Relaxed point defects in Ba3SeGe4 (Pnma)

Each is one defect in a periodic cell, named by the atoms that it adds and removes. Nearby atoms may have rearranged, and its site needn't be the most stable one. Unless it was free, the lattice is the bulk crystal's, which may come from another functional.

One Ba vacancy (Ba23Ge32Se8, charge -2), relaxed in r2SCAN:
63
Lattice="-9.0505 0 8.8411 -9.0505 0 -8.8411 0 -12.9236 0" pbc="T T T"
Ge -9.07 -3.233 -7.145
Ba -11.458 -5.757 -6.452
Ba -11.458 -0.711 -6.465
Ba -9.421 -9.686 -5.327
Ge -12.942 -11.011 -4.892
Ge -12.923 -8.407 -4.911
Ge -6.025 -9.693 -4.789
Se -9.058 -6.464 -4.412
Se -9.058 0 -4.416
Ge -12.027 -3.233 -4.166
Ge -5.156 -4.532 -4.018
Ge -5.147 -1.915 -4.026
Ba -8.632 -3.238 -3.562
Ge -13.413 -9.689 -2.786
Ge -4.465 -9.698 -2.666
Ba -6.601 -7.214 -2.458
Ba -6.599 -12.175 -2.448
Ba -15.635 -12.126 -2.324
Ba -15.643 -7.248 -2.328
Ba -11.163 -12.171 -1.969
Ba -2.123 -12.221 -2.008
Ba -11.162 -7.221 -1.978
Ba -2.118 -7.176 -2.017
Ge -8.959 -9.694 -1.658
Ba -13.139 -3.224 -0.949
Ba -4.118 -3.223 -0.905
Ge -9.654 -4.55 -0.418
Ge -0.607 -4.552 -0.383
Ge -9.664 -1.93 -0.425
Ge -0.627 -1.936 -0.39
Ge -16.535 -3.226 -0.312
Ge -7.492 -3.231 -0.292
Se -13.547 -6.333 -0.069
Se -13.546 -0.131 -0.062
Se -4.546 -6.429 -0.005
Se -4.546 -0.037 -0.004
Ge -10.638 -9.695 0.345
Ge -1.658 -9.698 0.261
Ge -17.567 -10.976 0.427
Ge -8.418 -10.987 0.427
Ge -17.588 -8.381 0.415
Ge -8.426 -8.386 0.418
Ba -4.974 -9.706 0.826
Ge -9.168 -3.232 1.679
Ba -15.947 -5.881 1.983
Ba -6.962 -5.763 2.007
Ba -6.959 -0.696 2.001
Ba -15.951 -0.578 1.977
Ba -11.515 -5.831 2.414
Ba -11.504 -0.635 2.405
Ge -13.671 -3.231 2.726
Ge -4.617 -3.232 2.694
Ba -9.459 -9.687 3.553
Ge -12.937 -10.996 4.07
Ge -6.051 -9.69 4.103
Ge -12.922 -8.416 4.064
Se -9.016 -6.455 4.437
Se -9.017 -0.007 4.437
Ge -12.026 -3.232 4.71
Ge -5.154 -4.537 4.792
Ge -5.145 -1.912 4.786
Ba -8.652 -3.238 5.321
Ge -9.019 -9.693 7.161

One Ba vacancy (Ba23Ge32Se8, charge -1, atomic moments summing to 0.4 μB), relaxed in r2SCAN:
63
Lattice="-9.0505 0 8.8411 -9.0505 0 -8.8411 0 -12.9236 0" pbc="T T T"
Ge -9.058 -3.231 -7.137
Ba -11.469 -5.765 -6.447
Ba -11.467 -0.705 -6.445
Ba -9.509 -9.689 -5.312
Ge -6.043 -9.709 -4.982
Ge -12.951 -11.012 -4.89
Ge -12.939 -8.4 -4.912
Se -9.053 -12.907 -4.424
Se -9.05 -6.483 -4.428
Ge -12.015 -3.242 -4.149
Ge -5.146 -4.521 -4.019
Ge -5.109 -1.897 -4.033
Ba -8.646 -3.239 -3.562
Ge -13.413 -9.688 -2.788
Ge -4.389 -9.706 -2.698
Ba -6.65 -12.247 -2.37
Ba -6.632 -7.152 -2.389
Ba -15.636 -12.159 -2.328
Ba -15.639 -7.214 -2.327
Ba -2.111 -12.281 -2.015
Ba -11.176 -12.203 -1.977
Ba -11.18 -7.186 -1.984
Ba -2.115 -7.114 -2.022
Ge -8.927 -9.69 -1.657
Ba -13.148 -3.227 -0.919
Ba -4.12 -3.227 -0.881
Ge -9.626 -4.552 -0.43
Ge -0.568 -4.556 -0.376
Ge -9.642 -1.933 -0.44
Ge -0.61 -1.946 -0.384
Ge -16.509 -3.212 -0.302
Ge -7.465 -3.228 -0.304
Se -13.542 -6.293 -0.058
Se -13.54 -0.163 -0.052
Se -4.536 -6.435 -0.009
Se -4.536 -0.03 -0.003
Ge -1.71 -9.704 0.237
Ge -10.628 -9.687 0.329
Ge -17.623 -10.977 0.423
Ge -8.412 -10.977 0.447
Ge -17.657 -8.369 0.411
Ge -8.428 -8.376 0.435
Ba -4.999 -9.701 0.851
Ge -9.129 -3.233 1.666
Ba -15.947 -5.86 1.969
Ba -6.93 -5.765 2.02
Ba -6.941 -0.69 2.024
Ba -15.949 -0.591 1.975
Ba -11.472 -5.803 2.375
Ba -11.459 -0.676 2.378
Ge -13.654 -3.231 2.72
Ge -4.602 -3.232 2.706
Ba -9.41 -9.689 3.575
Ge -13.055 -11.08 4.081
Ge -6.056 -9.692 4.11
Ge -13.033 -8.357 4.078
Se -9.023 -12.916 4.438
Se -9.024 -6.471 4.434
Ge -12.005 -3.243 4.708
Ge -5.146 -4.533 4.807
Ge -5.123 -1.907 4.798
Ba -8.621 -3.236 5.311
Ge -9.042 -9.693 7.153

One Ge vacancy (Ba24Ge31Se8, charge +2), relaxed in r2SCAN:
63
Lattice="-9.0505 0 8.8411 -9.0505 0 -8.8411 0 -12.9236 0" pbc="T T T"
Ge -9.129 -3.233 -7.163
Ba -11.468 -5.744 -6.464
Ba -11.457 -0.724 -6.458
Ba -9.463 -9.685 -5.333
Ge -12.928 -11.017 -4.838
Ge -12.912 -8.402 -4.848
Ge -6.111 -9.691 -4.702
Se -9.024 -6.455 -4.468
Se -9.027 -0.006 -4.459
Ge -11.998 -3.233 -4.101
Ge -5.147 -4.531 -4.007
Ge -5.16 -1.934 -3.997
Ba -8.626 -3.238 -3.556
Ge -13.374 -9.697 -2.724
Ge -4.397 -9.695 -2.738
Ba -6.599 -12.298 -2.453
Ba -6.598 -7.085 -2.454
Ba -11.201 -6.952 -2.17
Ba -11.176 -12.401 -2.141
Ba -2.088 -12.244 -1.989
Ba -2.091 -7.147 -1.994
Ge -8.935 -9.678 -1.723
Ba -13.195 -3.22 -0.851
Ba -4.136 -3.225 -0.863
Ge -9.665 -4.553 -0.382
Ge -0.616 -4.542 -0.408
Ge -9.697 -1.949 -0.402
Ge -0.632 -1.939 -0.418
Ge -16.551 -3.224 -0.313
Ge -7.505 -3.22 -0.297
Se -13.505 -12.858 0.028
Se -4.576 -12.887 0.014
Se -13.503 -6.523 0.025
Se -4.567 -6.495 0.007
Ge -1.513 -9.692 0.282
Ge -17.454 -10.993 0.402
Ge -8.657 -10.917 0.38
Ge -8.503 -8.49 0.374
Ge -17.465 -8.372 0.395
Ba -14.113 -9.699 0.874
Ba -4.756 -9.694 0.896
Ge -9.142 -3.22 1.696
Ba -15.986 -5.745 1.975
Ba -6.963 -5.732 2.014
Ba -15.993 -0.705 1.981
Ba -6.954 -0.706 2.036
Ba -11.505 -5.689 2.476
Ba -11.499 -0.754 2.469
Ge -13.689 -3.223 2.751
Ge -4.603 -3.23 2.761
Ba -9.416 -9.689 3.67
Ge -13.016 -11.037 4.012
Ge -12.992 -8.388 3.998
Ge -6.027 -9.698 4.166
Se -9.048 -12.896 4.422
Se -9.048 -6.489 4.41
Ge -12.033 -3.223 4.748
Ge -5.128 -4.537 4.854
Ge -5.125 -1.927 4.856
Ba -8.646 -3.234 5.308
Ba -6.602 -12.24 6.439
Ba -6.599 -7.144 6.432
Ge -8.922 -9.69 7.149

One Ge vacancy (Ba24Ge31Se8, charge -2), relaxed in r2SCAN:
63
Lattice="-9.0505 0 8.8411 -9.0505 0 -8.8411 0 -12.9236 0" pbc="T T T"
Ge -8.539 -8.353 -8.216
Ge -9.165 -3.216 -7.185
Ba -7.048 -5.818 -6.852
Ba -11.406 -5.792 -6.46
Ba -11.501 -0.662 -6.441
Ba -9.454 -9.617 -5.223
Ge -12.912 -10.954 -4.812
Ge -12.852 -8.364 -4.828
Ge -6.05 -9.654 -4.725
Se -9.065 -12.899 -4.424
Se -9.045 -6.383 -4.323
Ge -5.208 -4.452 -4.083
Ge -12.049 -3.269 -4.127
Ge -5.278 -1.843 -4.11
Ba -8.654 -3.188 -3.553
Ge -4.369 -9.699 -2.726
Ge -13.489 -9.626 -2.74
Ba -6.607 -12.155 -2.455
Ba -6.545 -7.156 -2.418
Ba -11.142 -12.177 -2
Ba -11.168 -7.145 -1.967
Ge -8.967 -9.661 -1.674
Ba -1.862 -7.523 -1.738
Ba -4.091 -3.266 -0.952
Ba -13.259 -3.207 -0.917
Ge -0.645 -4.551 -0.427
Ge -9.73 -4.537 -0.384
Ge -9.68 -1.932 -0.386
Ge -0.662 -1.884 -0.425
Ge -7.523 -3.291 -0.31
Ge -16.592 -3.221 -0.32
Se -13.642 -12.882 -0.062
Se -4.532 -0.061 -0.068
Se -4.483 -6.497 -0.001
Se -13.6 -6.422 0.016
Ge -10.611 -9.692 0.32
Ge -8.41 -10.975 0.407
Ge -8.436 -8.374 0.419
Ge -1.277 -10.156 0.509
Ba -14.095 -9.642 0.811
Ba -4.638 -9.746 0.867
Ge -9.144 -3.255 1.702
Ba -16.285 -0.449 1.727
Ba -6.969 -0.74 1.929
Ba -6.936 -5.814 2.04
Ba -11.532 -0.649 2.358
Ba -11.566 -5.696 2.498
Ge -13.8 -3.142 2.647
Ge -4.592 -3.295 2.703
Ba -9.426 -9.668 3.557
Ge -12.925 -10.953 3.986
Ge -12.938 -8.349 4.026
Ge -6.017 -9.578 4.055
Se -9.056 -0.001 4.332
Se -9.103 -6.465 4.462
Ge -12.125 -3.089 4.634
Ge -5.174 -4.587 4.812
Ge -5.189 -1.977 4.762
Ba -8.742 -3.234 5.307
Ba -6.539 -12.182 6.212
Ba -6.781 -7.266 6.56
Ba -11.048 -12.175 6.844
Ge -8.474 -10.052 7.628

One Ge vacancy (Ba24Ge31Se8, charge -1, atomic moments summing to 0.4 μB), loosely relaxed in r2SCAN:
63
Lattice="-9.0505 0 8.8411 -9.0505 0 -8.8411 0 -12.9236 0" pbc="T T T"
Ge -8.54 -8.289 -8.299
Ge -9.17 -3.224 -7.176
Ba -7.02 -5.786 -6.842
Ba -11.434 -5.771 -6.443
Ba -9.45 -9.626 -5.293
Ge -12.927 -10.962 -4.814
Ge -12.881 -8.365 -4.832
Ge -6.049 -9.641 -4.745
Se -9.065 -12.892 -4.457
Se -9.048 -6.401 -4.35
Ge -5.191 -4.461 -4.063
Ge -12.05 -3.244 -4.122
Ge -5.251 -1.857 -4.084
Ba -8.67 -3.201 -3.541
Ge -4.391 -9.701 -2.731
Ge -13.479 -9.632 -2.74
Ba -6.618 -12.163 -2.463
Ba -6.562 -7.153 -2.423
Ba -11.134 -12.192 -2.012
Ba -11.16 -7.141 -1.981
Ba -1.927 -7.44 -1.775
Ge -8.959 -9.668 -1.694
Ba -4.12 -3.259 -0.933
Ba -13.237 -3.208 -0.906
Ge -9.735 -4.533 -0.386
Ge -0.649 -4.54 -0.425
Ge -9.681 -1.93 -0.388
Ge -0.673 -1.901 -0.413
Ge -7.528 -3.29 -0.303
Ge -16.593 -3.219 -0.323
Se -4.548 -0.051 -0.062
Se -13.645 -12.862 -0.047
Se -4.496 -6.485 0.002
Se -13.584 -6.418 0.024
Ge -10.595 -9.689 0.299
Ge -8.407 -10.983 0.389
Ge -1.383 -10.068 0.414
Ge -8.416 -8.381 0.397
Ba -13.995 -9.628 0.846
Ba -4.717 -9.739 0.861
Ge -9.15 -3.254 1.701
Ba -6.977 -0.737 1.936
Ba -16.152 -0.605 1.851
Ba -6.944 -5.81 2.041
Ba -11.51 -0.657 2.364
Ba -2.466 -0.672 2.393
Ba -11.539 -5.705 2.494
Ge -4.608 -3.285 2.716
Ge -13.76 -3.158 2.671
Ba -9.43 -9.679 3.511
Ge -12.94 -10.973 3.99
Ge -12.91 -8.368 4.031
Ge -6.033 -9.595 4.079
Se -9.054 -12.909 4.357
Se -9.086 -6.49 4.473
Ge -12.102 -3.103 4.659
Ge -5.156 -4.589 4.824
Ge -5.203 -1.983 4.782
Ba -8.719 -3.238 5.305
Ba -6.53 -12.197 6.229
Ba -6.73 -7.229 6.553
Ba -11.101 -12.207 6.827
Ge -8.515 -10.049 7.689

One Se vacancy (Ba24Ge32Se7, charge +2), relaxed in r2SCAN:
63
Lattice="-9.0505 0 8.8411 -9.0505 0 -8.8411 0 -12.9236 0" pbc="T T T"
Ge -9.101 -3.126 -7.095
Ba -11.507 -5.718 -6.415
Ba -9.47 -9.466 -5.344
Ge -12.778 -10.979 -4.783
Ge -12.938 -8.378 -4.81
Ge -6.124 -9.813 -4.684
Se -9.048 -6.463 -4.422
Ge -11.974 -3.111 -4.16
Ge -5.321 -1.946 -4.062
Ge -5.158 -4.547 -4.036
Ba -8.627 -3.46 -3.501
Ge -13.469 -9.709 -2.726
Ge -4.446 -9.742 -2.724
Ba -6.591 -7.206 -2.429
Ba -6.554 -12.263 -2.299
Ba -2.085 -12.222 -2.034
Ba -11.135 -7.2 -1.974
Ba -2.085 -7.174 -1.983
Ba -11.249 -12.244 -1.921
Ge -8.996 -9.801 -1.751
Ba -13.155 -3.248 -0.898
Ba -4.147 -3.248 -0.89
Ge -9.679 -1.953 -0.501
Ge -9.666 -4.571 -0.406
Ge -0.6 -1.853 -0.376
Ge -0.659 -4.454 -0.321
Ge -16.554 -3.19 -0.288
Ge -7.502 -3.234 -0.296
Se -13.574 -6.463 -0.001
Se -4.523 -6.463 -0.003
Se -13.575 -0.001 -0.002
Se -4.522 -0.001 -0.003
Ge -10.594 -9.738 0.285
Ge -1.546 -9.691 0.292
Ge -8.388 -8.47 0.317
Ge -8.445 -11.072 0.372
Ge -17.483 -8.354 0.402
Ge -17.469 -10.971 0.498
Ba -13.993 -9.677 0.895
Ba -4.9 -9.678 0.886
Ge -9.173 -3.201 1.65
Ba -15.899 -0.683 1.917
Ba -6.962 -5.751 1.979
Ba -16.012 -5.726 1.972
Ba -6.961 -0.704 2.03
Ba -2.493 -0.662 2.294
Ba -11.449 -0.693 2.398
Ba -11.523 -5.748 2.454
Ge -13.678 -3.216 2.722
Ge -4.601 -3.182 2.721
Ba -9.424 -9.706 3.52
Ge -12.957 -11.043 4.023
Ge -13.025 -8.437 4.01
Ge -5.992 -9.809 4.089
Se -9.049 -6.462 4.42
Se -9.049 -0.001 4.419
Ge -12.106 -3.114 4.749
Ge -5.074 -4.487 4.828
Ge -5.141 -1.881 4.815
Ba -8.674 -3.219 5.317
Ba -6.648 -12.231 6.438
Ba -6.575 -7.175 6.384
Ge -8.925 -9.724 7.188

One Se vacancy (Ba24Ge32Se7, charge +1, atomic moments summing to 0.2 μB), relaxed in r2SCAN:
63
Lattice="-9.0505 0 8.8411 -9.0505 0 -8.8411 0 -12.9236 0" pbc="T T T"
Ge -9.115 -3.165 -7.121
Ba -11.499 -5.729 -6.417
Ba -9.468 -9.563 -5.331
Ge -12.852 -10.979 -4.808
Ge -12.95 -8.371 -4.816
Ge -6.11 -9.779 -4.705
Se -9.049 -6.462 -4.422
Ge -11.988 -3.147 -4.138
Ge -5.148 -4.554 -4.029
Ge -5.248 -1.947 -4.038
Ba -8.63 -3.361 -3.513
Ge -13.471 -9.703 -2.73
Ge -4.454 -9.743 -2.727
Ba -6.623 -12.266 -2.365
Ba -6.599 -7.196 -2.427
Ba -11.2 -12.256 -1.987
Ba -2.1 -12.223 -2.018
Ba -11.142 -7.186 -1.981
Ba -2.101 -7.171 -1.988
Ge -8.983 -9.761 -1.724
Ba -13.168 -3.235 -0.886
Ba -4.134 -3.231 -0.88
Ge -9.677 -1.944 -0.459
Ge -9.67 -4.561 -0.402
Ge -0.641 -4.486 -0.357
Ge -0.606 -1.878 -0.388
Ge -16.548 -3.198 -0.29
Ge -7.501 -3.237 -0.298
Se -13.574 -6.462 -0.002
Se -4.523 -6.462 -0.002
Se -13.574 -0.001 -0.002
Se -4.523 -0.001 -0.002
Ge -10.599 -9.729 0.288
Ge -1.546 -9.687 0.295
Ge -8.44 -11.048 0.385
Ge -17.478 -8.364 0.399
Ge -8.405 -8.44 0.354
Ge -17.471 -10.981 0.456
Ba -13.98 -9.69 0.882
Ba -4.913 -9.694 0.876
Ge -9.158 -3.215 1.667
Ba -6.947 -5.754 1.984
Ba -16.006 -5.739 1.978
Ba -15.948 -0.67 1.982
Ba -6.947 -0.702 2.014
Ba -11.517 -5.754 2.438
Ba -11.464 -0.702 2.396
Ba -2.425 -0.66 2.361
Ge -13.675 -3.223 2.726
Ge -4.592 -3.183 2.724
Ba -9.435 -9.702 3.52
Ge -12.962 -11.044 4.022
Ge -12.997 -8.434 4.015
Ge -6.029 -9.755 4.1
Se -9.049 -6.462 4.419
Se -9.048 -0.001 4.418
Ge -12.07 -3.169 4.738
Ge -5.102 -4.491 4.824
Ge -5.135 -1.881 4.816
Ba -8.662 -3.223 5.317
Ba -6.633 -12.223 6.441
Ba -6.58 -7.171 6.399
Ge -8.939 -9.709 7.171

One interstitial Ba atom (Ba25Ge32Se8, charge +2), loosely relaxed in r2SCAN:
65
Lattice="-9.0505 0 8.8411 -9.0505 0 -8.8411 0 -12.9236 0" pbc="T T T"
Ge -8.604 -3.248 -7.196
Ba -6.812 -6.212 -6.555
Ba -6.829 -0.306 -6.577
Ba -11.428 -5.705 -6.446
Ba -11.495 -0.766 -6.402
Ba -9.547 -9.695 -5.299
Ge -12.974 -8.388 -4.858
Ge -12.993 -11.01 -4.845
Ge -6.139 -9.707 -4.741
Se -9.094 -12.919 -4.382
Se -9.087 -6.493 -4.38
Ge -5.153 -4.555 -4.08
Ge -11.98 -3.266 -4.086
Ge -5.15 -1.924 -4.077
Ge -14.122 -1.923 -3.758
Ge -14.165 -4.521 -3.726
Ba -8.519 -3.256 -3.665
Ge -13.495 -9.691 -2.758
Ge -4.439 -9.707 -2.786
Ba -6.661 -12.212 -2.337
Ba -6.659 -7.188 -2.329
Ba -2.094 -12.336 -1.958
Ba -11.17 -12.217 -2.02
Ba -11.168 -7.198 -2.029
Ba -2.087 -7.122 -1.959
Ge -8.981 -9.708 -1.659
Ba -4.419 -3.248 -1.048
Ba -11.967 -3.23 -0.873
Ge -9.133 -1.876 -0.562
Ge -9.161 -4.663 -0.544
Ba -15.145 -3.267 -0.511
Se -13.578 -0.245 -0.061
Se -4.514 -6.481 0.019
Se -13.575 -6.257 -0.049
Se -4.533 -0.024 0.015
Ge -7.239 -3.291 0.146
Ge -10.632 -9.711 0.312
Ge -1.577 -9.747 0.309
Ge -17.473 -10.989 0.381
Ge -8.466 -11.019 0.44
Ge -17.544 -8.378 0.373
Ge -8.479 -8.382 0.433
Ge -1.714 -3.18 0.392
Ba -13.944 -9.726 0.819
Ba -4.915 -9.721 0.872
Ge -9.31 -3.256 1.589
Ba -6.864 -0.621 2.125
Ba -6.838 -5.913 2.164
Ba -11.466 -5.811 2.43
Ba -11.459 -0.679 2.418
Ge -13.724 -3.238 2.668
Ge -4.734 -3.259 2.941
Ba -9.504 -9.705 3.565
Ge -13.006 -8.409 3.946
Ge -13.01 -11.02 3.958
Ge -6.105 -9.682 4.107
Se -9.079 -6.489 4.426
Se -9.072 -0.009 4.425
Ge -12.049 -3.238 4.644
Ba -8.674 -3.256 5.084
Ba -6.658 -12.17 6.425
Ba -6.68 -7.231 6.45
Ge -9.037 -9.716 7.139
Ge -8.957 -4.606 8.316
Ge -8.895 -1.872 8.307

One interstitial Ge atom (Ba24Ge33Se8, charge +2), loosely relaxed in r2SCAN:
65
Lattice="-9.0505 0 8.8411 -9.0505 0 -8.8411 0 -12.9236 0" pbc="T T T"
Ge -8.875 -3.327 -7.262
Ba -6.794 -0.477 -6.605
Ba -6.562 -6.328 -6.358
Ba -11.448 -5.801 -6.394
Ba -11.562 -0.682 -6.316
Ba -9.516 -9.718 -5.255
Ge -12.931 -11.01 -4.84
Ge -12.958 -8.4 -4.826
Ge -6.125 -9.624 -4.734
Se -9.057 -6.467 -4.36
Se -9.068 -0.042 -4.379
Ge -11.997 -3.271 -4.124
Ge -5.085 -1.9 -3.958
Ge -5.136 -4.508 -3.886
Ba -8.623 -3.266 -3.506
Ge -4.495 -9.655 -2.755
Ge -13.443 -9.742 -2.743
Ba -6.654 -12.195 -2.35
Ba -15.587 -7.251 -2.438
Ba -6.684 -7.15 -2.261
Ba -11.158 -12.264 -1.97
Ba -2.192 -12.121 -2.047
Ba -11.148 -7.215 -1.984
Ba -2.115 -7.155 -2.037
Ge -8.973 -9.72 -1.647
Ba -13.131 -3.291 -0.864
Ba -4.357 -3.161 -0.861
Ge -1.073 -3.846 -0.68
Ge -16.629 -2.701 -0.611
Ge -9.67 -4.601 -0.391
Ge -9.753 -1.987 -0.404
Ge -7.558 -3.223 -0.281
Ge -17.119 -5.144 -0.165
Ge -0.589 -1.447 -0.122
Se -4.52 -12.903 0.027
Se -13.536 -6.512 0.021
Se -4.469 -6.43 0.017
Se -13.603 -0.077 0.001
Ge -10.599 -9.738 0.343
Ge -1.546 -9.667 0.318
Ge -17.556 -11.091 0.425
Ge -8.409 -11.006 0.444
Ge -8.454 -8.399 0.441
Ge -17.414 -8.445 0.462
Ba -13.934 -9.77 0.835
Ba -4.919 -9.697 0.902
Ge -9.168 -3.256 1.684
Ba -6.932 -5.799 2.011
Ba -6.966 -0.671 2.02
Ba -11.409 -5.789 2.421
Ba -11.478 -0.733 2.438
Ge -4.635 -3.268 2.75
Ge -13.725 -3.28 2.801
Ba -9.423 -9.709 3.551
Ge -13.053 -11.02 4.003
Ge -12.928 -8.427 3.972
Ge -6.059 -9.742 4.122
Se -9.01 -6.487 4.457
Se -9.073 -0.024 4.469
Ge -12 -3.257 4.762
Ge -5.1 -1.939 4.847
Ge -5.113 -4.57 4.852
Ba -8.554 -3.266 5.062
Ba -6.616 -12.238 6.43
Ge -8.934 -9.699 7.19

One interstitial Ge atom (Ba24Ge33Se8, charge +4), loosely relaxed in r2SCAN:
65
Lattice="-9.0505 0 8.8411 -9.0505 0 -8.8411 0 -12.9236 0" pbc="T T T"
Ge -9.191 -3.201 -7.221
Ba -11.433 -5.737 -6.508
Ba -11.403 -0.666 -6.518
Ba -9.437 -9.659 -5.339
Ge -6.088 -9.666 -4.783
Se -9.032 -12.896 -4.44
Se -9.043 -6.432 -4.448
Ge -5.076 -4.491 -4.069
Ge -11.95 -3.199 -4.123
Ge -5.04 -1.84 -4.078
Ba -8.5 -3.202 -3.886
Ge -13.535 -9.703 -2.843
Ge -4.354 -9.67 -2.83
Ba -6.553 -12.194 -2.51
Ba -6.554 -7.098 -2.52
Ba -11.265 -12.351 -2.202
Ba -11.331 -7.06 -2.233
Ba -2.112 -12.224 -2.042
Ba -2.115 -7.123 -2.021
Ge -8.754 -9.635 -1.598
Ba -13.501 -3.242 -0.88
Ba -4.017 -3.189 -0.926
Ge -10.215 -3.016 -0.848
Ge -7.475 -3.532 -0.654
Ge -0.644 -4.528 -0.458
Ge -0.683 -1.908 -0.47
Ge -16.628 -3.177 -0.332
Ge -9.242 -5.219 -0.165
Ge -8.607 -1.329 -0.16
Se -4.557 -12.922 -0.052
Se -4.553 -6.404 -0.052
Se -13.528 -12.911 -0.034
Se -13.552 -6.453 -0.037
Ge -1.567 -9.682 0.283
Ge -8.547 -11.072 0.429
Ge -17.491 -10.957 0.409
Ge -10.612 -9.644 0.411
Ge -17.528 -8.341 0.395
Ge -8.664 -8.085 0.386
Ba -4.832 -9.659 0.701
Ba -14.025 -9.67 0.81
Ge -8.956 -3.246 1.545
Ba -16 -5.759 1.94
Ba -15.995 -0.633 1.965
Ba -6.676 -6.017 2.298
Ba -11.541 -5.764 2.424
Ba -11.459 -0.662 2.387
Ba -6.612 -0.271 2.385
Ge -13.684 -3.184 2.673
Ge -4.643 -3.193 2.762
Ba -9.58 -9.665 3.72
Ge -13.007 -11.015 3.922
Ge -3.982 -11.001 3.889
Ge -12.992 -8.36 3.915
Ge -3.978 -8.395 3.875
Ge -6.162 -9.673 4.013
Se -9.07 -12.921 4.413
Se -9.072 -6.416 4.411
Ge -11.965 -3.198 4.639
Ge -5.046 -4.53 4.878
Ge -5.077 -1.921 4.899
Ba -8.617 -3.21 5.274
Ba -6.719 -12.233 6.517
Ba -6.699 -7.137 6.49
Ge -8.983 -9.671 7.154

One interstitial Ge atom (Ba24Ge33Se8, charge -2), loosely relaxed in r2SCAN:
65
Lattice="-9.0505 0 8.8411 -9.0505 0 -8.8411 0 -12.9236 0" pbc="T T T"
Ge -9.164 -3.248 -7.121
Ba -6.98 -0.748 -6.814
Ba -11.527 -5.734 -6.408
Ba -11.5 -0.711 -6.366
Ba -9.396 -9.671 -5.276
Ge -12.908 -11.003 -4.793
Ge -12.948 -8.401 -4.819
Ge -6.008 -9.709 -4.725
Se -9.068 -6.423 -4.472
Se -9.027 -12.92 -4.403
Ge -12.069 -3.215 -4.118
Ge -5.265 -4.62 -3.956
Ge -5.156 -2.015 -3.989
Ba -8.7 -3.228 -3.507
Ge -13.47 -9.702 -2.712
Ge -4.467 -9.655 -2.672
Ba -6.564 -12.233 -2.435
Ba -6.658 -7.138 -2.397
Ba -11.201 -7.076 -2.091
Ba -2.098 -7.159 -2.005
Ba -11.071 -12.193 -1.943
Ba -2.071 -12.2 -1.915
Ge -8.92 -9.493 -1.807
Ba -13.195 -3.232 -0.875
Ba -4.172 -3.231 -0.845
Ge -9.599 -4.629 -0.402
Ge -0.647 -4.553 -0.366
Ge -9.83 -1.981 -0.377
Ge -0.635 -1.937 -0.374
Ge -16.573 -3.253 -0.271
Ge -7.558 -3.139 -0.285
Se -13.624 -6.439 -0.025
Se -4.501 -6.432 0.014
Se -13.639 -0.101 0.009
Se -4.499 -0.062 0.045
Ge -8.035 -10.831 0.176
Ge -10.598 -9.28 0.185
Ge -1.524 -9.671 0.335
Ge -8.274 -8.259 0.329
Ge -17.455 -11 0.428
Ge -17.433 -8.398 0.41
Ba -13.713 -9.784 0.922
Ba -4.896 -9.689 0.878
Ge -10.197 -11.562 1.109
Ge -9.202 -3.242 1.694
Ba -7.186 -0.525 1.937
Ba -16.029 -5.785 1.989
Ba -6.982 -5.72 1.97
Ba -11.443 -5.868 2.336
Ba -11.608 -0.857 2.641
Ge -4.689 -3.213 2.741
Ge -13.711 -3.386 2.789
Ba -9.392 -9.729 3.574
Ge -12.878 -11.028 4.141
Ge -6.052 -9.73 4.13
Ge -12.873 -8.43 4.059
Se -9.037 -6.458 4.423
Se -9.064 -0.121 4.604
Ge -5.177 -4.533 4.839
Ge -12.089 -3.449 4.786
Ge -5.197 -1.912 4.823
Ba -8.66 -3.269 5.336
Ba -6.619 -7.206 6.422
Ba -6.612 -12.226 6.458
Ge -8.953 -9.698 7.175

One interstitial Ge atom (Ba24Ge33Se8, charge +1, atomic moments summing to 0.5 μB), loosely relaxed in r2SCAN:
65
Lattice="-9.0505 0 8.8411 -9.0505 0 -8.8411 0 -12.9236 0" pbc="T T T"
Ge -8.861 -3.395 -7.307
Ba -6.638 -6.213 -6.472
Ba -11.477 -5.782 -6.427
Ba -11.497 -0.704 -6.394
Ba -9.496 -9.722 -5.27
Ge -12.916 -11.034 -4.845
Ge -12.953 -8.42 -4.827
Ge -6.108 -9.625 -4.726
Se -9.076 -6.471 -4.376
Se -9.051 -0.052 -4.396
Ge -12 -3.254 -4.13
Ge -5.111 -1.903 -3.978
Ge -5.157 -4.512 -3.921
Ba -8.632 -3.264 -3.508
Ge -13.433 -9.765 -2.742
Ge -4.468 -9.649 -2.741
Ba -15.669 -12.25 -2.368
Ba -6.636 -12.19 -2.385
Ba -15.571 -7.27 -2.434
Ba -6.666 -7.16 -2.296
Ba -11.137 -12.26 -1.984
Ba -2.159 -12.124 -2.01
Ba -11.148 -7.218 -1.98
Ba -2.098 -7.117 -1.976
Ge -8.963 -9.719 -1.644
Ba -13.13 -3.271 -0.855
Ba -4.401 -3.174 -0.863
Ge -1.25 -3.994 -0.56
Ge -16.457 -2.651 -0.495
Ge -17.149 -5.076 -0.394
Ge -9.684 -4.59 -0.371
Ge -9.754 -1.978 -0.385
Ge -7.567 -3.222 -0.269
Ge -0.581 -1.59 -0.26
Se -4.546 -12.902 0.026
Se -13.51 -6.509 0.028
Se -4.538 -6.472 0.036
Se -13.537 -0.011 0.038
Ge -10.593 -9.738 0.344
Ge -1.542 -9.646 0.327
Ge -17.561 -11.086 0.427
Ge -8.406 -11.008 0.448
Ge -8.446 -8.397 0.445
Ge -17.402 -8.449 0.462
Ba -13.923 -9.742 0.855
Ba -4.926 -9.693 0.901
Ge -9.172 -3.247 1.711
Ba -6.948 -5.774 2.027
Ba -6.967 -0.688 2.051
Ba -15.869 -0.538 2.174
Ba -11.424 -5.775 2.434
Ba -11.473 -0.724 2.461
Ge -4.629 -3.246 2.748
Ge -13.702 -3.269 2.785
Ba -9.425 -9.706 3.576
Ge -13.02 -10.997 4.014
Ge -12.933 -8.393 3.997
Ge -6.051 -9.775 4.129
Se -9.019 -6.488 4.46
Se -9.068 -0.023 4.48
Ge -5.122 -4.554 4.848
Ge -12.02 -3.253 4.776
Ge -5.107 -1.931 4.85
Ba -8.594 -3.261 5.198
Ge -8.934 -9.688 7.194
